Relaxed crystal structures

CrCo7As24 (R-3), relaxed in r2SCAN:
{"group": "R-3", "cell": {"a": 11.707, "c": 14.229}, "sites": [["Cr", "3a", 0, 0, 0], ["Co", "3b", 0, 0, 0.5], ["Co", "9e", 0.5, 0, 0], ["Co", "9d", 0.5, 0, 0.5], ["As", "18f", 0.1716, 0.1872, 0.0876], ["As", "18f", 0.0646, 0.2791, 0.186], ["As", "18f", 0.2709, 0.3909, 0.9804], ["As", "18f", 0.1688, 0.4896, 0.0808]]}

MnCo7As23S (P1), relaxed in r2SCAN:
{"group": "P1", "cell": {"a": 8.182, "b": 8.215, "c": 8.229, "alpha": 90.13, "beta": 90.17, "gamma": 90.2}, "sites": [["Mn", "1a", 0.0085, 0.0046, -0.0019], ["Co", "1a", 0.4939, 0.0026, -0.0011], ["Co", "1a", 0.0003, 0.4986, 0], ["Co", "1a", 0.0015, 0.0008, 0.5001], ["Co", "1a", 0.4989, 0.4979, -0.0002], ["Co", "1a", 0.4986, 0.0005, 0.5001], ["Co", "1a", -0.0005, 0.5005, 0.5003], ["Co", "1a", 0.5001, 0.5002, 0.5002], ["S", "1a", 0.2484, 0.1007, 0.9116], ["As", "1a", 0.9038, 0.2531, 0.1007], ["As", "1a", 0.1002, 0.9036, 0.2521], ["As", "1a", 0.75, 0.9038, 0.091], ["As", "1a", 0.0963, 0.7462, 0.9], ["As", "1a", 0.8994, 0.0963, 0.7473], ["As", "1a", 0.2492, 0.3974, 0.909], ["As", "1a", 0.907, 0.2507, 0.4006], ["As", "1a", 0.4012, 0.9053, 0.2503], ["As", "1a", 0.7497, 0.6013, 0.0914], ["As", "1a", 0.0928, 0.75, 0.6003], ["As", "1a", 0.5985, 0.0936, 0.7492], ["As", "1a", 0.2502, 0.1011, 0.578], ["As", "1a", 0.5897, 0.2505, 0.1004], ["As", "1a", 0.0989, 0.5897, 0.2508], ["As", "1a", 0.7496, 0.9018, 0.4075], ["As", "1a", 0.4095, 0.7479, 0.8999], ["As", "1a", 0.9001, 0.4102, 0.7493], ["As", "1a", 0.2496, 0.4003, 0.5919], ["As", "1a", 0.5911, 0.2503, 0.4014], ["As", "1a", 0.4016, 0.5909, 0.25], ["As", "1a", 0.75, 0.6003, 0.4073], ["As", "1a", 0.4091, 0.7497, 0.5992], ["As", "1a", 0.5982, 0.4081, 0.75]]}

CrCo7As24 (R-3), relaxed in r2SCAN:
{"group": "R-3", "cell": {"a": 11.705, "c": 28.464}, "sites": [["Cr", "6c", 0, 0, 0.1246], ["Co", "6c", 0, 0, 0.3748], ["Co", "18f", 0.4995, -0.0024, 0.1248], ["Co", "18f", 0.4996, -0.0024, 0.3748], ["As", "18f", 0.8279, 0.8136, 0.169], ["As", "18f", 0.1721, 0.1878, 0.0808], ["As", "18f", 0.8359, 0.8234, 0.4176], ["As", "18f", 0.1639, 0.1775, 0.3321], ["As", "18f", 0.9375, 0.7235, 0.2183], ["As", "18f", 0.0639, 0.28, 0.0319], ["As", "18f", 0.9369, 0.7251, 0.468], ["As", "18f", 0.0647, 0.2785, 0.2822]]}

MnCo7As24 (R-3), relaxed in r2SCAN:
{"group": "R-3", "cell": {"a": 11.669, "c": 14.226}, "sites": [["Mn", "3a", 0, 0, 0], ["Co", "3b", 0, 0, 0.5], ["Co", "9e", 0.5, 0, 0], ["Co", "9d", 0.5, 0, 0.5], ["As", "18f", 0.1687, 0.1836, 0.0866], ["As", "18f", 0.0643, 0.2788, 0.1861], ["As", "18f", 0.2708, 0.3907, 0.98], ["As", "18f", 0.169, 0.4895, 0.0808]]}

CrCo6IrAs24 (P-1), relaxed in r2SCAN:
{"group": "P-1", "cell": {"a": 8.293, "b": 8.306, "c": 8.303, "alpha": 90.46, "beta": 90.11, "gamma": 90.13}, "sites": [["Cr", "1a", 0, 0, 0], ["Ir", "1d", 0.5, 0, 0], ["Co", "1c", 0, 0.5, 0], ["Co", "1b", 0, 0, 0.5], ["Co", "1e", 0.5, 0.5, 0], ["Co", "1f", 0.5, 0, 0.5], ["Co", "1g", 0, 0.5, 0.5], ["Co", "1h", 0.5, 0.5, 0.5], ["As", "2i", 0.2509, 0.108, 0.8941], ["As", "2i", 0.9023, 0.2601, 0.1041], ["As", "2i", 0.1022, 0.8996, 0.2597], ["As", "2i", 0.2501, 0.4019, 0.9058], ["As", "2i", 0.9076, 0.2506, 0.4008], ["As", "2i", 0.3971, 0.9025, 0.2579], ["As", "2i", 0.2505, 0.1016, 0.5872], ["As", "2i", 0.5937, 0.2588, 0.1041], ["As", "2i", 0.0997, 0.5892, 0.2513], ["As", "2i", 0.2497, 0.4023, 0.5901], ["As", "2i", 0.5919, 0.2503, 0.4023], ["As", "2i", 0.4008, 0.5902, 0.2506]]}
